Relaxed surfaces of Hf3TiC2N2 (R-3m)

Miller indices refer to the conventional cell with roughly a = 3.2 Å, c = 31.2 Å. A slab's termination, or an adsorbate's site, needn't be the most stable one. Unless it was free, the lattice is the bulk crystal's, which may come from another functional.

A (01-18) slab (8 C, 12 Hf, 8 N and 4 Ti atoms), relaxed in RPBE:
32
Lattice="3.2313 0 0 0 12.874 0 0 0 21.9698" pbc="T T F"
N 1.616 8.055 7.546
N 1.616 11.181 7.515
C 1.616 1.631 7.563
C 1.616 4.754 7.551
Hf 0 6.308 7.637
Hf 0 0.073 7.659
Ti 0 3.149 7.745
Hf 0 9.639 7.66
C 0 0.014 9.837
C 0 3.121 9.814
N 0 6.394 9.762
N 0 9.628 9.752
Ti 1.616 1.556 9.89
Hf 1.616 4.708 9.855
Hf 1.616 7.99 9.907
Hf 1.616 11.329 9.905
C 1.616 1.505 12.133
Hf 0 3.064 12.065
Hf 0 6.403 12.063
Hf 0 9.685 12.115
Ti 0 12.837 12.079
N 1.616 4.766 12.218
N 1.616 7.999 12.208
C 1.616 11.272 12.156
Ti 1.616 11.244 14.225
Hf 1.616 1.446 14.311
Hf 1.616 4.754 14.31
Hf 1.616 8.085 14.333
N 0 6.338 14.424
C 0 9.639 14.418
C 0 12.762 14.406
N 0 3.212 14.455

A (01-18) slab with N added as an adsorbate (16 C, 24 Hf, 17 N and 8 Ti atoms), relaxed in RPBE with the first 32 atoms held:
65
Lattice="6.4627 0 0 0 12.874 0 0 0 21.9698" pbc="T T F"
C 1.616 1.631 6.313
C 4.847 1.631 6.313
C 1.616 4.754 6.301
C 4.847 4.754 6.301
N 1.616 8.055 6.296
N 4.847 8.055 6.296
N 1.616 11.181 6.265
N 4.847 11.181 6.265
Hf 0 0.073 6.409
Hf 3.231 0.073 6.409
Hf 0 6.308 6.387
Hf 3.231 6.308 6.387
Hf 0 9.639 6.41
Hf 3.231 9.639 6.41
Ti 0 3.149 6.495
Ti 3.231 3.149 6.495
N 0 6.394 8.512
N 3.231 6.394 8.512
N 0 9.628 8.502
N 3.231 9.628 8.502
C 0 0.014 8.587
C 3.231 0.014 8.587
Ti 1.616 1.556 8.64
Ti 4.847 1.556 8.64
C 0 3.121 8.564
C 3.231 3.121 8.564
Hf 1.616 4.708 8.605
Hf 4.847 4.708 8.605
Hf 1.616 7.99 8.657
Hf 4.847 7.99 8.657
Hf 1.616 11.329 8.655
Hf 4.847 11.329 8.655
Hf 0 3.066 10.809
Hf 3.231 3.067 10.809
Hf 0 6.416 10.828
Hf 3.231 6.411 10.816
Ti 0 12.846 10.826
Ti 3.231 12.845 10.814
C 1.613 1.514 10.874
C 4.85 1.514 10.874
Hf 3.231 9.664 10.868
C 1.617 11.275 10.905
C 4.846 11.275 10.905
N 1.609 4.763 10.961
N 4.854 4.763 10.961
N 1.631 7.994 10.954
N 4.832 7.994 10.954
Hf 0 9.676 10.954
Ti 1.673 11.298 12.958
Ti 4.79 11.298 12.958
Hf 1.611 1.466 13.056
Hf 4.852 1.466 13.056
Hf 1.612 4.752 13.05
Hf 4.851 4.752 13.05
N 0 6.277 13.115
N 0 3.213 13.2
N 3.232 3.214 13.201
N 3.232 6.367 13.182
Hf 1.624 8.071 13.169
Hf 4.839 8.071 13.169
C 0 9.703 13.173
C 3.232 9.652 13.169
C 0 12.786 13.16
C 3.231 12.782 13.15
N 0 8.943 14.339

A (01-18) slab with N added as an adsorbate (16 C, 24 Hf, 17 N and 8 Ti atoms), relaxed in RPBE with the first 32 atoms held:
65
Lattice="6.4627 0 0 0 12.874 0 0 0 21.9698" pbc="T T F"
C 1.616 1.631 6.313
C 4.847 1.631 6.313
C 1.616 4.754 6.301
C 4.847 4.754 6.301
N 1.616 8.055 6.296
N 4.847 8.055 6.296
N 1.616 11.181 6.265
N 4.847 11.181 6.265
Hf 0 0.073 6.409
Hf 3.231 0.073 6.409
Hf 0 6.308 6.387
Hf 3.231 6.308 6.387
Hf 0 9.639 6.41
Hf 3.231 9.639 6.41
Ti 0 3.149 6.495
Ti 3.231 3.149 6.495
N 0 6.394 8.512
N 3.231 6.394 8.512
N 0 9.628 8.502
N 3.231 9.628 8.502
C 0 0.014 8.587
C 3.231 0.014 8.587
Ti 1.616 1.556 8.64
Ti 4.847 1.556 8.64
C 0 3.121 8.564
C 3.231 3.121 8.564
Hf 1.616 4.708 8.605
Hf 4.847 4.708 8.605
Hf 1.616 7.99 8.657
Hf 4.847 7.99 8.657
Hf 1.616 11.329 8.655
Hf 4.847 11.329 8.655
Hf 0.006 3.06 10.813
Hf 3.227 3.053 10.813
Hf 0 6.407 10.812
Hf 3.231 6.407 10.814
Ti 0.02 12.844 10.784
C 1.611 1.508 10.895
C 4.858 1.503 10.866
Hf 3.217 9.687 10.851
Hf 6.462 9.7 10.885
C 1.6 11.275 10.906
C 4.846 11.272 10.899
Ti 3.218 12.828 10.858
N 1.617 4.767 10.967
N 4.848 4.771 10.968
N 1.614 7.998 10.957
N 4.843 7.995 10.957
Hf 4.808 1.487 13.037
Ti 4.753 11.219 12.972
Hf 1.647 1.485 13.129
Hf 1.614 4.756 13.062
Hf 4.853 4.757 13.059
Hf 1.608 8.064 13.081
Hf 4.845 8.076 13.081
Ti 1.67 11.187 13.063
C 3.299 12.751 13.07
N 0.004 3.234 13.215
N 3.222 3.202 13.214
N 3.231 6.338 13.184
N 6.46 6.34 13.165
C 0.004 9.616 13.173
C 3.229 9.642 13.189
C 6.352 12.818 13.515
N 0.926 12.631 14.328
